Relaxed structures: amorphous La55Si45 oxynitride with 44% N

A learned potential made each cell by melting and quenching, and DFT then relaxed it at 0 K.

A cell of the glass, with its volume free (La23N25O33Si18), relaxed in r2SCAN+rVV10:
99
Lattice="11.3289 0 0 0 11.3289 0 0 0 11.3289" pbc="T T T"
N 2.635 5.046 0.047
N 0.232 7.222 0.032
O 5.508 3.407 0.245
La 6.896 7.046 0.268
O 4.041 0.407 0.406
Si 3.728 6.294 0.387
Si 1.634 8.271 0.367
N 1.331 2.562 0.585
N 10.61 0.447 0.745
O 5.966 9.122 0.907
N 1.154 9.771 1.006
La 6.299 0.352 1.177
N 2.951 7.634 1.275
O 5.031 6.083 1.396
O 7.755 4.937 1.547
Si 10.784 6.807 1.471
La 9.306 2.647 1.623
N 10.53 5.047 1.562
N 9.143 7.27 1.913
La 2.49 0.321 2.206
La 2.054 4.008 2.417
Si 9.014 5.584 2.398
O 3.857 2.678 2.554
N 0.513 7.426 2.623
O 8.217 10.984 2.646
La 5.79 4.197 2.665
N 7.011 2.027 2.803
Si 2.165 7.559 2.894
La 10.255 9.599 2.924
O 4.888 10.967 2.898
La 5.014 8.631 2.981
O 2.705 9.004 3.536
Si 7.997 0.925 3.7
O 0.308 0.031 3.848
N 9.482 1.771 3.926
O 0.698 2.748 3.938
N 2.619 6.233 3.86
N 8.994 5.174 4.045
La 4.93 1.443 4.436
Si 11.079 1.467 4.378
O 2.819 0.654 4.53
N 5.482 6.15 4.459
La 0.067 6.236 4.723
Si 3.87 5.884 5.014
N 0.135 8.601 5.046
O 6.182 9.048 4.998
N 8.806 9.154 4.965
N 7.255 0.368 5.143
La 7.666 6.823 5.108
O 3.691 4.158 5.222
Si 7.453 10.043 5.437
La 1.807 10.152 5.46
La 9.144 3.379 5.913
O 11.105 1.565 6.046
Si 10.098 8.704 6.015
O 6.8 3.084 6.16
La 1.818 3.04 6.393
N 3.701 6.506 6.645
N 9.711 7.118 6.6
N 0.051 4.745 6.699
O 4.433 1.536 6.814
O 3.813 10.19 7.003
O 7.239 9.986 7.085
La 5.19 4.258 7.204
La 5.286 8.33 7.169
O 10.236 9.827 7.218
O 1.998 0.704 7.458
O 6.872 6.182 7.528
Si 3.592 0.371 7.62
La 6.77 1.069 7.589
Si 10.525 5.957 7.574
O 8.765 2.335 8.055
La 11.071 0.373 8.193
O 9.23 5.085 8.283
O 2.931 3.808 8.389
La 2.622 6.205 8.697
Si 7.869 5.833 8.775
N 0.149 6.704 8.753
La 8.469 9.336 8.981
O 4.174 0.394 9.115
O 5.794 2.801 9.085
O 6.023 9.077 9.263
O 8.703 0.3 9.384
Si 8.995 1.937 9.651
O 8.284 7.097 9.69
Si 0.272 8.031 9.792
O 7.023 4.922 9.867
N 10.611 2.384 10.007
N 1.993 8.386 9.979
N 10.715 9.508 10.009
O 1.056 0.323 10.268
O 4.442 6.907 10.346
Si 6.61 3.381 10.392
La 3.535 2.501 10.53
La 4.164 9.661 10.45
La 0.324 4.665 10.668
N 7.916 2.434 10.849
Si 0.246 1.547 11.156
Si 0.11 10.508 11.22

A cell of the glass, with its volume free (La22N26O32Si19), relaxed in r2SCAN+rVV10:
99
Lattice="11.219 0 0 0 11.219 0 0 0 11.219" pbc="T T T"
O 3.624 5.347 0.033
O 3.693 2.623 0.07
N 6.109 4.32 0.185
N 2.868 8.316 0.192
O 5.275 9.051 0.294
Si 3.972 1.004 0.617
Si 4.444 4.052 0.579
O 0.057 1.164 0.818
N 5.618 0.874 0.923
La 7.096 10.18 0.916
O 1.48 3.818 1.18
O 7.365 7.727 1.185
La 4.729 7.118 1.525
La 1.345 10.243 1.453
Si 6.56 4.235 1.886
O 3.103 0.842 2.007
La 9.3 1.235 2.287
N 7.505 2.86 2.266
N 4.749 4.065 2.315
La 0.567 5.487 2.338
O 9.125 9.813 2.326
O 9.528 6.699 2.361
Si 7.889 7.033 2.602
O 1.173 8.091 2.621
N 7.054 5.595 2.756
La 1.403 2.225 2.862
O 10.478 3.219 2.893
La 5.557 1.456 3.247
N 2.898 6.1 3.161
N 3.939 8.683 3.42
Si 2.552 7.739 3.525
N 7.1 11.023 3.52
Si 3.882 4.776 3.653
N 0.335 11.15 3.701
Si 8.212 9.755 3.774
N 7.667 8.102 3.914
La 8.765 4.154 4.066
N 2.736 3.714 4.408
La 10.639 8.01 4.393
O 3.451 1.154 4.777
N 11.186 5.652 4.756
N 4.931 5.365 4.914
O 1.867 7.927 5.026
Si 10.413 11.203 5.017
O 9.54 1.399 5.139
N 9.267 9.919 5.134
La 5.527 7.837 5.168
La 2.282 10.397 5.243
O 6.85 3.22 5.254
Si 3.133 2.538 5.583
Si 5.696 4.203 5.896
La 2.344 5.701 6.027
Si 10.495 5.359 6.239
O 9.737 3.901 6.38
O 0.166 11.163 6.359
N 4.489 3.053 6.462
O 9.105 6.272 6.487
La 7.309 1.067 6.64
O 1.956 2.249 6.691
O 11.137 8.111 6.952
O 3.69 7.475 7.069
O 5.134 11.078 7.195
La 10.841 2.062 7.32
N 6.348 8.6 7.32
N 6.041 4.781 7.531
La 8.605 8.347 7.536
N 0.418 5.404 7.551
N 2.322 10.033 7.556
Si 4.72 3.724 8.035
O 9.168 11.053 7.957
Si 0.304 7.002 8.108
Si 2.998 8.588 8.06
O 8.035 2.463 8.206
Si 5.724 9.913 8.217
La 8.5 4.709 8.414
La 3.226 0.839 8.523
O 3.453 4.622 8.519
La 0.174 10.051 8.626
N 1.715 7.658 8.944
O 5.057 2.473 8.995
La 5.4 6.657 9.021
O 10.228 7.029 9.08
N 4.346 9.099 9.081
N 0.612 1.055 9.313
N 6.756 10.864 9.274
O 7.609 6.646 9.352
Si 8.449 10.918 9.442
O 8.905 9.391 9.91
O 10.462 3.178 10.137
La 1.588 4.258 10.215
Si 10.678 1.555 10.513
La 6.872 2.175 10.498
N 9.045 0.798 10.627
Si 1.475 7.75 10.683
Si 3.912 9.47 10.717
N 3.303 11.059 10.791
O 0.307 8.924 10.938
O 0.749 6.368 11.201
La 9.431 7.516 11.151

A cell of the glass, with its volume free (La23N25O33Si18), relaxed in r2SCAN+rVV10:
99
Lattice="11.4369 0 0 0 11.4369 0 0 0 11.4369" pbc="T T T"
Si 5.665 7.356 0.091
O 11.025 9.183 0.11
O 2.479 4.688 0.198
Si 10.376 3.719 0.451
La 8.477 1.315 0.628
N 10.907 2.14 0.655
O 3.378 0.776 0.978
La 4.181 3.038 1.051
N 9.986 6.9 1.174
N 0.779 11.411 1.186
La 7.502 4.719 1.303
O 6.157 10.292 1.328
O 6.58 2.459 1.372
La 2.678 6.891 1.5
Si 0.066 9.855 1.576
N 5.717 7.554 1.954
Si 2.157 0.804 2.051
N 10.223 4.312 2.065
O 3.849 9.391 2.138
N 1.396 8.989 2.163
Si 5.45 9.212 2.414
O 1.902 2.356 2.492
Si 10.673 5.94 2.469
La 8.382 8.107 2.694
N 10.252 9.764 2.717
N 5.078 4.928 2.84
N 0.894 6.088 3.007
Si 2.571 9.784 3.107
N 8.741 0.688 3.157
La 11.042 2.194 3.206
La 6.356 0.637 3.331
Si 5.49 6.498 3.379
N 2.497 11.395 3.475
O 4.69 2.324 3.578
N 9.784 6.647 3.821
N 6.07 9.664 3.852
Si 9.685 10.888 3.857
Si 5.193 3.795 4.117
O 6.922 6.577 4.142
La 0.199 8.132 4.348
O 4.205 6.97 4.364
O 2.594 8.917 4.48
La 1.916 4.987 4.839
O 10.744 0.188 4.859
O 6.657 3.716 4.881
O 8.917 9.76 4.987
O 9.863 3.057 5.2
O 4.107 4.049 5.34
La 8.698 5.246 5.314
La 3.131 1.451 5.369
O 1.056 2.782 5.415
Si 3.254 7.8 5.503
O 6.496 0.457 5.629
N 1.961 6.904 6.118
La 6.259 9.59 6.115
La 8.605 1.176 6.204
Si 11.136 3.205 6.318
O 10.804 8.62 6.587
Si 9.32 9.31 6.605
N 11.09 4.854 6.724
N 4.074 8.632 6.697
O 2.317 11.024 6.668
O 8.156 8.24 7.06
La 5.752 4.019 7.205
Si 3.361 10.01 7.441
O 3.93 2.284 7.515
N 10.869 2.094 7.572
O 8.01 4.997 7.587
N 9.281 10.673 7.599
O 4.727 10.864 7.687
La 0.165 6.737 7.925
La 0.228 11.364 7.901
O 7.431 2.294 8.066
O 5.39 6.029 8.12
La 9.366 3.531 8.837
O 2.524 9.456 8.755
La 3.579 7.098 8.875
La 5.594 1.074 9.017
La 2.371 2.774 9.149
O 1.882 5.219 9.12
La 7.52 6.658 9.174
N 9.926 7.449 9.732
La 9.076 9.716 9.84
N 1.331 0.799 9.982
O 4.36 2.598 10.227
O 10.215 0.163 10.532
O 4.832 10.692 10.474
O 7.299 11.253 10.578
O 11.387 4.39 10.693
Si 1.323 5.33 10.685
N 6.77 8.582 10.803
N 1.001 6.94 11.023
La 2.698 10.18 11.048
N 8.829 3.604 11.138
N 6.381 5.872 11.145
N 4.061 7.735 11.068
Si 6.202 10.135 11.107
Si 0.143 0.861 11.206
Si 10.798 7.468 11.222

A cell of the glass, with its volume free (La22N26O32Si19), relaxed in r2SCAN+rVV10:
99
Lattice="11.3514 0 0 0 11.3514 0 0 0 11.3514" pbc="T T T"
N 3.283 1.828 0.14
N 0.907 0.45 0.203
O 4.295 7.944 0.393
O 3.363 4.512 0.474
Si 7.38 10.135 0.515
N 9.102 10.086 0.473
N 10.321 2.729 0.637
Si 2.783 8.579 0.634
N 2.865 10.349 0.809
Si 2.921 3.112 1.252
La 5.003 0.442 1.557
N 6.318 4.641 1.58
Si 1.374 10.828 1.633
N 0.242 9.582 1.694
Si 9.884 9.658 1.945
Si 11.164 3.336 2.036
O 2.363 7.814 2.021
N 6.629 10.184 2.002
La 8.539 1.261 2.08
N 1.499 3.226 2.141
La 4.208 6.207 2.06
La 8.296 6.054 2.187
O 4.124 3.041 2.424
O 10.566 4.849 2.497
N 9.421 8.114 2.584
Si 5.742 3.639 2.81
N 6.446 2.113 3.005
O 1.814 0.148 3.073
N 9.573 10.855 3.143
La 0.277 7.57 3.242
O 10.449 2.378 3.252
O 5.932 7.304 3.275
O 4.702 0.281 3.903
La 7.616 9.553 3.969
N 5.37 4.521 4.229
Si 6.001 1.241 4.443
La 11.224 0.353 4.45
La 3.054 2.523 4.546
O 3.527 7.39 4.588
N 8.189 5.494 4.705
Si 5.153 7.504 4.7
N 7.44 0.541 4.913
La 3.276 9.931 4.929
La 10.506 4.116 4.961
O 0.944 9.204 5.063
Si 6.6 5.122 5.219
N 5.606 9.01 5.407
O 1.819 4.832 5.541
N 10.663 6.708 5.51
O 5.126 2.006 5.608
N 0.816 2.366 5.701
Si 9.019 6.48 5.885
N 5.862 6.556 5.978
Si 8.235 1.04 6.321
N 9.011 2.64 6.449
N 8.243 7.927 6.396
La 1.607 6.993 6.483
Si 6.552 8.124 6.546
O 2.872 0.15 6.656
Si 1.522 3.634 6.67
O 6.746 4.176 6.656
N 9.536 11.314 6.696
La 10.428 9.121 6.855
N 2.993 3.181 7.329
Si 8.229 3.856 7.331
O 8.988 5.375 7.263
La 4.584 5.079 7.525
O 2.898 9.098 7.501
O 7.085 0.996 7.566
O 0.37 4.126 7.735
La 4.688 1.481 7.847
La 11.066 1.535 7.762
O 6.271 8.689 8.038
Si 2.367 10.589 7.963
O 0.728 10.63 8.108
N 2.805 6.326 8.62
O 0.308 7.541 8.559
O 8.217 3.594 8.942
O 9.391 9.214 8.97
O 4.943 3.395 9.16
La 8.067 11.105 9.22
O 5.862 6.193 9.348
La 7.925 7.445 9.366
La 4.373 8.224 9.401
N 3.085 11.247 9.374
Si 1.488 6.939 9.574
La 2.49 3.88 9.709
O 0.546 2.552 9.879
O 10.105 0.777 9.97
La 10.261 4.545 9.963
O 0.843 5.654 10.384
La 11.192 9.653 10.394
La 6.472 4.29 10.589
N 1.91 8.247 10.574
O 6.848 9.209 10.597
Si 2.588 0.373 10.931
Si 11.114 1.614 10.983
O 8.538 5.79 10.975
O 7.003 0.405 11.298

A cell of the glass, with its volume free (La23N25O33Si18), relaxed in r2SCAN+rVV10:
99
Lattice="11.4513 0 0 0 11.4513 0 0 0 11.4513" pbc="T T T"
O 9.094 3.738 0.111
O 2.599 0.026 0.308
O 1.845 6.836 0.269
O 4.668 9.573 0.327
La 4.648 1.74 0.735
O 5.466 6.288 0.737
Si 6.226 9.938 0.688
La 8.26 1.539 0.867
La 0.935 1.825 0.982
N 10.814 7.151 1.247
N 1.319 9.324 1.194
O 9.433 10.895 1.21
N 6.31 0.07 1.341
Si 0.974 7.676 1.412
La 8.971 8.517 1.603
O 8.167 6.072 1.892
O 10.305 2.364 1.97
La 10.255 5.068 2.082
O 6.58 9.079 2.132
La 3.439 9.952 2.397
O 3.9 7.78 2.493
O 5.212 2.786 2.795
La 6.125 6.85 2.848
O 1.173 7.399 3.01
N 2.697 4.01 3.279
N 1.254 1.555 3.646
O 7.891 1.492 3.694
La 6.926 10.846 3.737
Si 4.229 3.578 3.856
O 0.088 4.057 4.028
O 8.917 9.26 4.015
Si 1.497 3.198 4.088
La 2.901 6.441 4.088
La 10.143 1.925 4.161
N 5.053 5.054 4.235
La 11.423 8.854 4.433
N 2.056 10.211 4.513
O 4.677 10.83 4.468
Si 1.329 0.324 4.858
O 9.909 6.359 4.925
La 6.728 3.014 5.09
N 11.172 0.026 5.319
N 4.35 2.703 5.364
N 7.211 6.09 5.372
N 4.773 7.477 5.519
Si 3.421 10.689 5.518
Si 5.529 5.955 5.614
Si 8.724 5.493 5.704
O 1.695 3.279 5.798
N 9.097 3.823 5.794
O 1.222 7.13 5.751
N 2.575 0.696 6.079
La 8.46 8.495 6.26
Si 3.042 2.379 6.378
La 0.091 5.24 6.403
O 6.367 9.47 6.629
Si 4.974 8.561 6.853
O 11.011 9.286 6.856
N 3.7 9.768 6.931
Si 10.658 10.943 6.874
O 9.005 11.144 6.889
O 5.02 5.166 6.987
O 7.097 1.937 7.337
O 9.097 6.247 7.26
La 1.866 8.261 7.645
La 9.301 2.324 7.712
N 11.38 0.438 8.083
N 3.126 2.589 8.066
N 4.846 7.636 8.332
Si 5.311 5.996 8.428
O 1.116 6.152 8.421
O 8.232 8.936 8.488
La 7.06 10.957 8.588
La 2.905 0.231 8.663
La 5.458 2.921 8.699
Si 8.498 5.699 8.745
N 6.853 5.287 8.77
N 9.62 4.404 8.98
O 5.051 0.64 9.272
O 4.324 5.259 9.553
Si 10.924 0.826 9.652
La 2.104 4.173 9.687
O 1.982 9.506 9.892
N 11.252 2.447 10.032
Si 8.403 8.489 10.037
N 9.224 0.455 10.074
N 8.689 6.793 10.055
La 11.142 7.007 10.295
Si 10.298 3.796 10.429
N 9.899 9.058 10.682
N 7.213 9.308 10.928
N 0.133 11.289 10.945
O 6.328 2.794 11.038
La 3.989 7.514 11.043
Si 9.934 10.675 11.107
O 11.418 4.747 11.181
La 7.081 5.075 11.304
Si 1.515 10.29 11.287
O 2.707 2.844 11.358

A cell of the glass, with its volume free (La22N26O32Si19), relaxed in r2SCAN+rVV10:
99
Lattice="11.2758 0 0 0 11.2758 0 0 0 11.2758" pbc="T T T"
Si 1.589 8.836 0.023
N 9.039 6.736 0.137
Si 5.78 6.184 0.247
O 0.255 7.819 0.239
Si 9.884 8.176 0.44
La 0.104 1.926 0.468
N 1.214 10.385 0.57
O 2.713 7.981 0.83
O 6.308 2.223 0.928
O 10.981 4.292 0.994
N 7.72 11.011 1.076
Si 6.41 3.83 1.319
La 6.069 9.189 1.261
Si 6.704 0.892 1.794
N 5.982 6.856 1.791
O 2.488 0.851 2.001
O 5.327 0.033 2.124
O 7.848 4.13 2.073
O 9.856 8.526 2.077
Si 1.49 10.855 2.138
O 5.086 4.237 2.168
N 1.81 5.291 2.361
La 3.035 3.057 2.54
Si 0.237 4.551 2.595
La 8.291 6.651 2.614
O 0.058 0.268 2.706
La 0.836 7.507 2.817
N 0.393 2.924 3.108
O 7.39 1.296 3.227
O 1.932 9.722 3.195
La 4.345 6.216 3.284
N 10.449 5.564 3.477
O 7.23 8.958 3.479
La 8.913 10.606 3.472
Si 0.126 1.485 3.886
O 4.725 2.215 3.925
La 8.696 3.328 4.197
O 9.916 1.361 4.527
La 5.319 0.184 4.615
O 1.174 1.057 5.049
O 6.397 4.049 4.989
O 3.712 4.224 4.971
O 8.068 6.046 4.985
O 1.378 7.39 5.035
O 10.336 9.542 5.122
Si 4.968 3.194 5.208
N 5.408 6.57 5.33
O 4.404 9.35 5.454
La 1.618 9.917 5.494
O 7.279 10.972 5.687
Si 6.667 5.536 5.777
La 10.463 6.412 5.781
La 6.75 8.521 5.764
La 2.836 5.831 6.504
N 5.266 2.217 6.557
N 9.113 3.223 6.599
N 0.563 4.734 6.694
Si 10.036 9.596 6.739
N 3.415 0.014 6.9
La 0.256 2.477 6.947
Si 4.094 9.748 7.032
O 8.858 8.496 7.054
O 2.866 8.518 7.343
N 7.12 5.363 7.41
N 0.216 9.071 7.439
O 9.791 11.1 7.35
La 7.756 1.211 7.511
Si 4.105 1.449 7.627
Si 8.503 4.352 7.738
N 5.446 9.45 8.023
N 3.111 2.77 8.181
O 4.248 5.852 8.246
Si 0.207 5.196 8.34
Si 1.38 8.231 8.299
N 9.717 5.446 8.456
N 1.208 6.59 8.602
O 7.859 3.361 8.94
N 5.143 0.936 8.952
La 5.373 4.028 8.984
La 8.255 7.496 9.21
Si 5.733 10.653 9.243
N 0.665 3.915 9.386
La 11.203 10.733 9.417
Si 2.027 2.814 9.522
La 4.114 7.768 9.512
N 1.32 1.245 9.639
O 7.367 10.773 9.568
N 1.911 9.066 9.671
O 6.252 7.431 10.492
N 9.599 0.977 10.583
O 4.961 10.048 10.584
N 9.337 9.397 10.665
La 9.054 4.406 10.843
La 3.339 0.579 10.922
Si 8.542 10.951 10.861
O 4.223 5.923 11.049
N 2.69 3.073 11.143
N 6.564 4.72 11.146
La 1.876 5.409 11.162
